Relaxed structures from a DFT study of these cases:
- solid Mo(C10H16Si)(CO)3 (C10H16Si has SMILES Cc1ccc([Si](C)(C)C)cc1); molecular crystal, 4 formula units per primitive cell, hypothetical packing copied from the Cr analogue
- gaseous Mo(C10H16Si)(CO)3 (C10H16Si has SMILES Cc1ccc([Si](C)(C)C)cc1); 4 formula units per primitive cell, hypothetical packing copied from the Cr analogue

They can include metastable forms, forms that only their symmetry keeps from distorting, and reference structures, such as a clean host or a free molecule. Many lattices were held, and may come from another functional.

The crystal (Mo(C10H16Si)(CO)3), relaxed in rev-vdW-DF2 with the lattice free:
{"group": "P2_1/c", "cell": {"a": 6.902, "b": 17.717, "c": 12.565, "beta": 111.22}, "sites": [["C", "4e", 0.0078, 0.6299, 0.1377], ["C", "4e", 0.0396, 0.1693, 0.7997], ["C", "4e", 0.0528, 0.2227, 0.0368], ["C", "4e", 0.0553, 0.1474, 0.0755], ["C", "4e", 0.2146, 0.065, 0.6028], ["C", "4e", 0.2386, 0.235, 0.5559], ["C", "4e", 0.248, 0.11, 0.1319], ["C", "4e", 0.2547, 0.0295, 0.1711], ["C", "4e", 0.2619, 0.0481, 0.9067], ["C", "4e", 0.4296, 0.2267, 0.1148], ["C", "4e", 0.435, 0.1515, 0.1543], ["C", "4e", 0.4615, 0.1726, 0.8852], ["C", "4e", 0.4748, 0.1205, 0.4653], ["H", "4e", 0.0012, 0.67, 0.2034], ["H", "4e", 0.0265, 0.5726, 0.1742], ["H", "4e", 0.0683, 0.0706, 0.6186], ["H", "4e", 0.0906, 0.6172, 0.441], ["H", "4e", 0.098, 0.7482, 0.5103], ["H", "4e", 0.134, 0.5051, 0.6089], ["H", "4e", 0.149, 0.6423, 0.1191], ["H", "4e", 0.2219, 0.0073, 0.5716], ["H", "4e", 0.2265, 0.0272, 0.252], ["H", "4e", 0.3441, 0.0721, 0.685], ["H", "4e", 0.3851, 0.6268, 0.9571], ["H", "4e", 0.4071, 0.0041, 0.1852], ["H", "4e", 0.4159, 0.6238, 0.3028], ["H", "4e", 0.4227, 0.7444, 0.8691], ["H", "4e", 0.4758, 0.0627, 0.4328], ["H", "4e", 0.4865, 0.1603, 0.4004], ["Mo", "4e", 0.2499, 0.1529, 0.9514], ["O", "4e", 0.0892, 0.6797, 0.7909], ["O", "4e", 0.2693, 0.5158, 0.3824], ["O", "4e", 0.4085, 0.6841, 0.6528], ["Si", "4e", 0.2304, 0.1365, 0.4957]]}

A free molecule (13 C, 16 H, 1 Mo, 3 O and 1 Si atoms), relaxed in rev-vdW-DF2:
34
pbc="F F F"
H -4.048 -1.691 -1.873
H -2.816 -1.786 -3.155
H -2.883 -3.038 -1.888
H -0.905 1.899 3.316
H -0.938 3.202 2.105
H 0.343 3.167 3.34
H 2.533 -0.27 1.9
H 1.318 -0.308 3.201
H 2.565 0.952 3.196
H 2.454 2.041 -0.27
H 2.526 3.222 1.06
H 1.225 3.326 -0.138
H -2.037 -2.571 0.417
H -1.916 0.5 -2.652
H -0.494 -1.227 1.823
H -0.377 1.845 -1.243
O 2.47 -2.878 0.334
O 0.262 -3.348 -3.426
O 2.662 0.248 -2.67
C 1.669 -2.251 -0.245
C 0.305 -2.538 -2.582
C 1.787 -0.301 -2.118
C -3.001 -1.964 -2.087
C -0.273 2.537 2.678
C 1.902 0.359 2.546
C 1.843 2.62 0.44
C -1.693 -1.599 0.061
C -1.624 0.131 -1.667
C -0.811 -0.821 0.859
C -0.746 0.893 -0.854
C -2.075 -1.147 -1.232
C -0.34 0.463 0.448
Si 0.809 1.503 1.537
Mo 0.302 -1.171 -1.162

A free molecule (13 C, 16 H, 1 Mo, 3 O and 1 Si atoms), relaxed in rev-vdW-DF2:
34
pbc="F F F"
H -2.562 1.492 -3.735
H -3.575 1.741 -2.292
H -2.298 2.916 -2.699
H 2.897 -2.278 -1.382
H 1.622 -3.45 -0.976
H 3.122 -3.401 -0.02
H 2.484 0.389 1.968
H 3.473 0.143 0.507
H 3.653 -0.952 1.888
H 0.209 -1.704 2.693
H 1.419 -3.007 2.599
H -0.063 -3.11 1.633
H 0.113 2.377 -2.296
H -2.999 -0.486 -1.305
H 1.74 1.073 -0.949
H -1.371 -1.789 0.042
O -2.164 0.124 3.116
O 0.96 2.997 2.121
O -3.115 3.597 0.61
C -1.744 0.57 2.118
C 0.201 2.359 1.499
C -2.33 2.729 0.568
C -2.557 1.848 -2.692
C 2.381 -2.778 -0.547
C 2.917 -0.375 1.305
C 0.702 -2.413 2.01
C -0.207 1.457 -1.805
C -1.961 -0.156 -1.247
C 0.716 0.704 -1.033
C -1.022 -0.894 -0.48
C -1.57 1.055 -1.884
C 0.352 -0.513 -0.377
Si 1.602 -1.526 0.622
Mo -1.025 1.26 0.42

A free molecule (13 C, 16 H, 1 Mo, 3 O and 1 Si atoms), relaxed in rev-vdW-DF2:
34
pbc="F F F"
H 1.219 -4.359 -1.506
H 1.449 -3.258 -2.886
H 2.689 -3.36 -1.61
H -1.824 -0.345 3.452
H -3.181 -0.42 2.305
H -2.993 0.994 3.37
H 0.509 2.729 1.534
H 0.553 1.659 2.956
H -0.624 2.983 2.886
H -1.887 2.551 -0.521
H -2.983 2.893 0.838
H -3.258 1.465 -0.174
H 2.346 -2.25 0.597
H -0.736 -2.09 -2.458
H 1.188 -0.452 1.858
H -1.895 -0.295 -1.195
O -0.014 2.461 -2.832
O 3.21 2.087 0.091
O 3.232 -0.402 -3.518
C 0.453 1.572 -2.229
C 2.458 1.342 -0.41
C 2.472 -0.2 -2.651
C 1.608 -3.372 -1.805
C -2.443 0.255 2.766
C -0.116 2.215 2.28
C -2.474 2.087 0.286
C 1.41 -1.841 0.214
C -0.327 -1.749 -1.506
C 0.739 -0.811 0.929
C -0.982 -0.725 -0.777
C 0.905 -2.29 -1.035
C -0.493 -0.246 0.48
Si -1.387 1.105 1.46
Mo 1.177 0.066 -1.189
